Relaxed structures: LaMg on amorphous Al2O3

The learned potential PET-MAD made the oxide and the electrode by melting and quenching. DFT then relaxed the atoms toward forces of 0.1 eV/Å.

A periodic stack of oxide and electrode (Al58La20Mg20O87), relaxed in r2SCAN:
185
Lattice="10.5 0 0 0 10.5 0 0 0 27.5093" pbc="T T T"
O 5.827 3.384 0.027
O 8.792 4.308 0.194
O 6.326 5.846 0.171
Al 5.368 1.7 0.417
Al 0.054 0.316 0.457
O 3.635 1.233 0.478
O 1.41 9.625 0.675
Al 3.222 9.961 0.724
Al 2.321 2.385 0.804
Al 0.771 7.67 0.841
Al 7.104 4.413 0.872
O 0.775 5.825 0.891
Al 5.51 7.362 0.916
O 9.418 7.911 0.979
O 3.884 6.495 1.159
Al 9.905 4.986 1.517
O 4.634 9.225 1.529
O 10.086 0.885 2.119
O 5.811 1.285 2.095
O 7.663 9.591 2.245
O 6.448 7.32 2.407
O 1.766 7.696 2.389
O 2.195 2.291 2.54
O 7.082 3.968 2.538
Al 5.942 9.987 2.499
O 0.001 3.786 2.712
O 8.846 5.942 2.667
Al 8.373 7.829 2.679
Al 3.173 6.658 2.8
Al 0.488 2.082 3.095
O 2.547 5.075 3.127
Al 8.857 0.024 3.207
O 9.833 8.919 3.334
Al 6.389 2.529 3.362
Al 3.031 3.484 3.628
O 7.833 1.447 3.676
Al 0.771 8.083 3.746
Al 7.95 4.873 3.931
O 4.645 2.902 4.094
Al 6.022 7.429 4.148
O 5.669 9.373 4.144
Al 0.63 4.811 4.159
O 4.019 7.346 4.288
O 7.796 7.87 4.466
O 0.557 1.299 4.671
O 0.722 6.547 4.65
O 6.499 5.762 4.794
O 1.668 9.165 4.786
O 1.747 3.59 4.88
O 9.473 4.552 4.933
O 7.111 3.365 4.965
O 8.902 10.454 5.263
Al 7.871 1.664 5.469
Al 3.06 8.309 5.566
Al 0.302 10.16 5.554
O 6.062 1.181 5.845
Al 8.323 8.815 5.84
Al 5.628 9.969 5.776
Al 4.759 2.44 5.857
Al 1.414 2.261 6.078
O 3.199 1.738 6.228
Al 6.547 4.624 6.17
O 10.019 8.46 6.296
Al 0.523 6.973 6.407
O 4.002 9.589 6.388
O 8.86 2.334 6.726
Al 9.45 4.082 6.694
O 6.836 9.146 6.74
O 1.167 0.377 6.939
O 5.181 3.799 6.887
O 2.157 7.497 6.858
O 7.885 4.859 7.257
O 10.48 5.573 7.293
Al 2.975 0.386 7.468
Mg 1.296 4.298 8.463
La 10.124 1.442 8.572
La 5.744 9.709 9.099
La 8.767 5.733 9.325
La 2.167 8.109 9.272
La 5.08 3.641 9.363
Mg 2.844 1.137 10.217
Mg 8.883 8.974 10.231
Mg 7.753 1.621 10.775
Mg 2.525 5.576 11.089
La 5.571 6.987 11.231
La 0.261 3.394 11.504
Mg 0.48 10.329 11.768
Mg 5.314 1.01 12.139
Mg 10.483 7.112 12.2
Mg 3.353 9.159 12.257
La 7.774 4.663 12.611
Mg 4.319 4.106 12.918
La 7.642 8.979 13.32
Mg 2.614 1.575 13.482
La 8.717 1.552 13.977
Mg 5.865 6.463 14.626
La 2.42 6.887 14.643
Mg 5.609 2.232 14.879
La 0.786 3.955 15.281
La 4.732 9.657 15.315
La 0.859 9.825 15.258
Mg 9.184 6.969 15.605
Mg 7.753 4.132 15.999
Mg 4.316 4.513 16.134
Mg 2.93 1.7 16.692
La 7.737 10.375 16.66
La 10.017 2.099 17.838
La 6.378 6.968 17.983
Mg 3.057 9.241 18.066
Mg 9.341 5.307 18.304
La 5.897 2.533 18.38
La 2.339 5.739 18.531
La 10.114 8.606 18.727
O 3.028 7.989 19.71
Mg 7.106 10.331 20.136
O 10.499 2.174 20.363
O 6.094 7.57 20.375
O 0.962 9.909 20.403
O 1.955 4.601 20.538
Al 5.875 4.718 20.522
O 5.56 2.922 20.725
Al 4.383 7.421 20.757
Al 0.144 6.214 20.945
O 8.954 9.972 20.884
O 4.312 5.641 21.032
Al 10.322 0.607 21.11
Al 0.798 3.447 21.246
Al 2.152 8.899 21.231
O 9.108 7.117 21.424
Al 7.307 6.92 21.491
O 1.391 7.336 21.832
Al 3.222 4.412 21.856
O 3.91 8.651 21.918
O 6.418 0.439 21.981
O 6.801 5.362 22.141
Al 9.01 8.731 22.103
O 10.445 4.756 22.206
Al 5.53 2.039 22.314
O 2.1 2.896 22.279
O 7.351 8.368 22.631
O 2.002 10.023 22.78
O 9.953 1.117 22.877
O 4.468 3.535 22.922
O 4.175 0.956 23.178
O 7.113 2.706 23.175
Al 6.612 9.81 23.312
O 2.871 5.429 23.357
Al 2.014 6.931 23.433
O 10.014 9.099 23.416
Al 3.714 9.639 23.372
Al 2.87 2.06 23.61
Al 7.008 4.43 23.631
Al 8.438 1.637 23.684
Al 10.262 5.021 23.947
Al 0.679 10.489 23.892
O 0.459 6.616 24.297
O 2.931 8.143 24.315
O 7.718 0.161 24.434
O 5.283 9.403 24.394
Al 3.972 4.539 24.46
O 8.562 4.763 24.499
O 1.498 1.392 24.632
O 5.775 4.687 24.875
Al 10.14 8.112 24.864
O 3.106 3.116 25.039
O 0.276 3.957 25.336
O 0.806 9.378 25.424
O 8.639 2.206 25.475
O 8.766 7.801 25.766
Al 1.545 2.779 25.861
Al 2.32 8.599 25.883
Al 9.105 3.831 25.983
Al 7.857 0.762 26.135
O 3.777 5.479 26.118
Al 5.421 9.521 26.16
Al 5.356 4.894 26.573
O 3.699 9.436 26.587
O 6.144 0.627 26.694
O 1.847 7.302 26.919
O 8.972 10.32 27.149
O 6.45 8.459 27.188
Al 8.324 8.542 27.234
O 0.946 1.736 27.33
O 2.269 3.851 27.424
Al 2.515 5.662 27.469

A periodic stack of oxide and electrode (Al58La20Mg20O87), relaxed in r2SCAN:
185
Lattice="10.5 0 0 0 10.5 0 0 0 27.382" pbc="T T T"
O 4.316 2.413 0.015
O 9.945 7.342 0.145
Al 5.543 8.679 0.112
O 6.578 3.921 0.229
O 5.719 10.385 0.2
Al 4.882 4.056 0.413
O 7.255 8.17 0.593
O 0.096 1.674 0.685
Al 0.304 3.437 0.896
Al 2.202 5.308 0.919
Al 5.471 1.33 1.032
O 4.112 8.296 1.037
O 0.272 9.565 1.188
Al 7.606 3.551 1.564
O 1.924 3.699 1.723
O 9.372 3.968 1.835
O 1.419 6.597 1.848
O 7.066 1.819 1.932
Al 0.057 7.863 1.878
Al 0.437 0.582 2.092
O 4.559 4.078 2.2
Al 7.404 7.865 2.309
O 4.354 1.405 2.424
Al 3.193 2.83 2.637
O 8.953 7.046 2.591
O 5.889 7.031 2.693
Al 4.263 7.782 2.664
O 7.251 4.779 2.789
O 1.935 1.041 2.891
Al 5.558 5.286 3.075
O 9.533 0.622 3.152
Al 7.751 0.718 3.171
Al 9.054 5.289 3.223
O 7.228 9.446 3.209
Al 3.433 0.242 3.397
O 3.514 6.362 3.422
Al 1.689 6.575 3.632
O 0.706 8.139 3.678
O 3.876 9.077 3.783
O 0.237 5.462 4.008
O 2.908 3.18 4.413
O 5.432 5.223 4.813
O 7.794 1.287 4.903
Al 9.658 0.645 4.981
O 4.037 0.656 4.993
O 10.335 2.31 5.049
O 8.514 4.806 4.981
Al 7.349 8.968 4.972
Al 0.063 8.672 5.27
O 8.995 9.473 5.256
Al 1.416 2.988 5.428
O 2.116 6.348 5.405
O 7.338 7.275 5.367
Al 3.9 6.027 5.462
Al 3.929 2.25 5.644
Al 7.001 5.582 5.59
Al 4.348 9.366 5.644
O 0.769 10.312 5.566
Al 0.485 5.864 5.788
Al 9.32 3.518 5.868
O 6.081 9.607 5.959
O 4.417 7.588 6.16
O 0.462 4.214 6.436
O 10.383 7.358 6.446
O 5.398 2.679 6.466
Al 7.004 1.686 6.604
O 2.381 2.05 6.607
O 8.195 3.001 7.03
O 3.713 5.028 6.965
O 3.237 9.757 7.04
Al 1.713 0.232 7.063
O 6.584 5.341 7.274
Al 5.115 4.297 7.797
La 6.677 7.861 7.804
La 3.096 7.42 8.208
Mg 10.13 7.466 8.599
La 4.445 0.841 8.814
La 1.757 3.403 8.837
Mg 7.753 0.787 9.187
La 7.986 4.158 9.157
Mg 0.473 0.274 9.45
Mg 5.526 6.426 10.634
La 4.479 3.48 10.931
Mg 8.782 9.319 10.944
Mg 1.822 5.808 11.046
Mg 5.709 9.438 10.992
La 8.913 5.956 11.545
Mg 1.115 8.659 11.583
La 10.313 2.404 11.936
La 2.904 0.986 12.335
La 7.125 1.627 12.607
La 3.879 7.609 13.322
Mg 7.285 8.33 13.281
Mg 2.409 4.373 13.496
La 6.081 4.972 13.987
Mg 0.624 6.883 14.084
La 9.987 10.274 14.186
La 9.903 3.689 15.502
Mg 2.51 9.758 15.505
Mg 8.581 7.042 15.582
La 3.711 2.405 15.766
La 5.534 8.903 15.871
Mg 7.188 1.411 15.996
Mg 3.276 5.877 16.195
Mg 6.434 3.866 17.339
Mg 1.001 1.024 17.458
La 0.919 7.868 17.645
La 8.634 9.478 17.737
La 4.632 0.649 18.159
Mg 1.428 4.418 18.266
Mg 8.843 5.717 18.273
Mg 9.065 2.557 18.44
La 5.286 6.635 18.806
Al 7.063 3.851 20.2
O 0.954 7.791 20.204
O 8.48 2.795 20.322
O 1.71 4.939 20.3
O 3.757 7.538 20.41
O 5.05 10.286 20.448
Al 2.207 6.611 20.568
O 0.499 2.226 21.064
O 5.738 2.666 21.062
Al 8.522 6.525 21.123
O 2.356 10.084 21.099
Al 3.928 9.144 21.188
Al 0.787 9.202 21.176
O 9.962 10.356 21.201
O 2.896 2.587 21.321
Al 6.001 0.903 21.42
Al 1.412 3.686 21.445
Al 9.278 1.71 21.46
O 7.335 5.167 21.527
O 7.947 8.135 21.513
O 7.695 0.649 21.636
Al 1.848 1.183 21.639
Al 4.335 3.344 21.902
Al 8.513 9.643 22.047
O 4.558 5.113 22.057
O 2.234 6.584 22.404
O 9.605 6.282 22.664
Al 6.206 5.046 22.837
O 4.231 8.561 22.856
O 0.647 8.734 22.913
O 5.297 0.639 23.001
Al 3.971 6.665 23.049
O 9.433 2.365 23.172
Al 0.693 7.001 23.166
O 1.323 0.879 23.304
O 1.377 3.819 23.252
O 6.543 3.498 23.616
O 4.118 3.094 23.672
O 5.832 6.54 23.667
O 8.934 9.921 23.761
Al 0.216 10.114 24.105
Al 5.483 1.973 24.219
Al 0.602 2.324 24.175
Al 8.13 2.947 24.232
Al 4.681 9.804 24.237
Al 2.794 4.04 24.368
Al 9.15 5.928 24.395
O 3.409 5.754 24.629
O 0.314 6.434 24.82
O 6.4 9.293 24.797
O 7.193 1.555 24.936
O 8.818 4.359 24.943
Al 6.49 7.521 24.93
Al 7.83 10.419 25.072
O 4.359 0.877 25.179
O 10.354 1.168 25.311
O 8.186 7.201 25.325
O 3.686 8.724 25.374
O 2.112 2.804 25.463
O 0.68 9.281 25.617
Al 3.757 6.758 26.126
Al 3.162 1.562 26.264
O 5.472 7.236 26.335
Al 2.279 9.085 26.339
Al 0.592 6.49 26.529
O 8.78 9.919 26.503
O 2.144 7.291 26.741
Al 0.101 0.19 26.803
Al 8.606 8.194 26.826
O 2.181 0.263 26.94
O 0.799 4.866 27.23
O 3.717 5.317 27.346

A periodic stack of oxide and electrode (Al58La20Mg20O87), relaxed in r2SCAN:
185
Lattice="10.5 0 0 0 10.5 0 0 0 28.003" pbc="T T T"
O 7.744 10.001 0.149
Al 3.474 1.563 0.212
O 4.37 3.087 0.206
Al 1.823 5.85 0.482
O 5.419 7.828 0.461
O 4.809 0.275 0.6
Al 9.034 5.621 0.577
Al 4.176 9.123 0.688
Al 5.974 3.514 0.809
O 8.43 3.917 0.817
Al 9.451 9.978 0.887
Al 6.497 0.363 1.071
O 9.646 1.189 1.22
O 6.893 2.052 1.156
O 0.168 5.46 1.157
O 7.975 6.788 1.17
O 0.924 9.793 1.344
O 2.093 7.423 1.351
Al 1.012 1.197 1.593
Al 6.347 6.759 1.636
O 5.561 5.104 1.678
Al 8.613 2.469 1.993
O 2.395 4.813 1.99
O 2.784 1.66 2.075
O 9.25 9.069 2.412
O 3.795 9.203 2.453
Al 0.739 4.598 2.618
Al 4.014 5.056 2.587
O 10.407 3.034 2.724
O 6.504 10.024 2.691
Al 2.775 7.817 2.9
Al 0.383 9.421 3.052
O 6.582 7.454 3.307
Al 7.735 8.841 3.286
O 0.668 0.594 3.414
O 3.994 6.641 3.406
O 7.859 2.114 3.555
Al 3.405 2.271 3.62
Al 4.921 10.014 3.606
O 4.268 3.864 3.846
O 1.398 8.267 3.925
O 4.836 1.238 4.081
Al 0.391 2.108 4.199
O 0.683 5.195 4.246
O 1.978 2.819 4.591
Al 5.308 7.261 4.564
Al 6.546 1.875 4.688
O 8.502 9.237 4.818
O 4.809 8.9 4.967
Al 4.835 4.363 5.518
O 8.451 4.879 5.498
O 9.9 1.71 5.572
Al 1.966 4.504 5.596
Al 10.022 5.446 5.587
Al 8.731 0.337 5.654
O 6.186 3.278 5.736
O 5.421 5.996 5.722
Al 1.277 7.79 5.699
O 7.122 0.819 5.947
O 2.185 6.336 5.993
O 10.095 7.206 5.975
Al 8.717 8.277 6.37
O 3.45 4.171 6.535
O 1.625 9.308 6.505
Al 7.553 4.006 6.647
O 0.471 4.191 6.559
O 7.266 7.599 6.862
Al 10.249 2.664 7.087
O 9.367 9.854 7.05
La 3.918 9.485 7.389
Al 6.053 6.603 7.645
O 8.636 3.02 7.691
Mg 3.061 6.007 7.768
Al 0.572 10.06 7.823
O 6.737 4.906 7.927
O 0.501 1.398 8.006
La 8.098 0.868 9.04
La 5.034 3.584 9.265
La 8.511 4.815 9.784
La 1.741 1.254 10.112
Mg 1.791 4.967 10.443
La 4.291 7.309 10.416
Mg 7.569 8.215 10.517
La 0.925 8.312 10.471
Mg 5.024 0.108 10.636
La 7.089 2.354 12.095
Mg 0.06 3.316 12.387
La 9.789 10.057 12.448
La 5.987 5.668 12.453
Mg 3.369 3.315 12.593
Mg 9.694 6.267 12.793
Mg 2.344 6.234 13.214
Mg 6.421 9.474 13.166
La 3.172 9.682 13.633
Mg 1.006 1.558 14.765
Mg 7.846 7.506 14.961
La 4.952 1.65 15.064
La 8.419 3.853 15.079
La 4.972 5.505 15.323
Mg 8.323 0.519 15.387
La 0.551 8.494 15.356
Mg 1.607 4.388 15.571
Mg 5.41 8.854 16.171
Mg 2.709 0.087 17.003
La 9.657 5.943 17.301
Mg 7.018 2.532 17.657
La 3.023 7.048 17.652
Mg 8.162 9.098 17.672
La 10.464 2.07 18.205
La 6.577 6.088 18.241
La 3.851 3.528 18.487
Mg 0.499 9.055 18.706
Mg 5.42 0.169 18.832
Mg 2.62 0.54 19.795
O 8.824 5.866 19.76
Al 8.933 7.644 20.048
O 9.781 2.782 20.349
O 0.061 8.285 20.529
Al 9.628 4.565 20.655
O 3.873 4.056 20.831
O 0.751 5.106 20.831
Al 4.591 5.75 20.908
O 7.987 8.105 21.507
O 2.28 1.365 21.561
O 8.196 0.725 21.716
Al 8.896 2.282 21.836
Al 3.128 2.884 21.887
O 6.121 5.914 21.891
O 8.459 4.081 21.967
Al 1.817 5.547 22.064
O 3.358 6.446 22.088
Al 0.797 8.505 22.078
O 2.441 9.152 22.338
Al 8.422 9.652 22.331
Al 3.388 0.312 22.505
Al 6.762 7.515 22.754
O 2.169 3.974 22.924
Al 7.155 4.846 22.894
O 0.965 6.913 22.935
O 4.213 2.032 22.981
O 10.123 9.47 23.024
Al 3.46 7.904 23.193
O 5.185 8.162 23.262
O 9.326 2.143 23.634
O 7.302 9.205 23.622
O 6.564 3.604 23.908
O 7.604 6.311 23.87
O 3.987 10.266 24.078
Al 5.314 2.488 24.267
Al 5.721 9.73 24.286
Al 2.489 3.853 24.648
O 9.94 5.082 24.611
Al 0.626 6.412 24.599
O 6.377 1.048 24.691
Al 8.129 1.378 24.812
Al 10.004 3.333 24.781
Al 10.327 9.477 24.783
O 2.907 7.987 24.942
O 2.111 5.524 24.964
O 9.97 7.696 25.101
O 1.17 2.783 25.28
O 4.11 3.51 25.288
Al 8.586 6.489 25.331
O 1.258 10.259 25.458
O 8.895 10.353 25.474
Al 3.355 9.701 25.72
O 8.736 2.696 25.958
O 5.211 9.158 25.957
Al 2.955 6.59 26.124
Al 1.651 1.312 26.225
O 4.797 6.258 26.163
O 7.507 7.713 26.262
O 3.372 0.962 26.423
Al 5.766 7.637 26.632
Al 8.395 9.154 26.721
Al 4.546 4.436 26.788
O 8.758 5.448 26.816
Al 8.025 3.857 27.03
O 1.365 6.966 27.041
O 6.315 4.108 27.146
O 3.044 5.201 27.405
O 9.988 8.941 27.54
O 2.917 9.072 27.462
O 1.571 1.659 27.955
Al 1.274 8.502 27.999
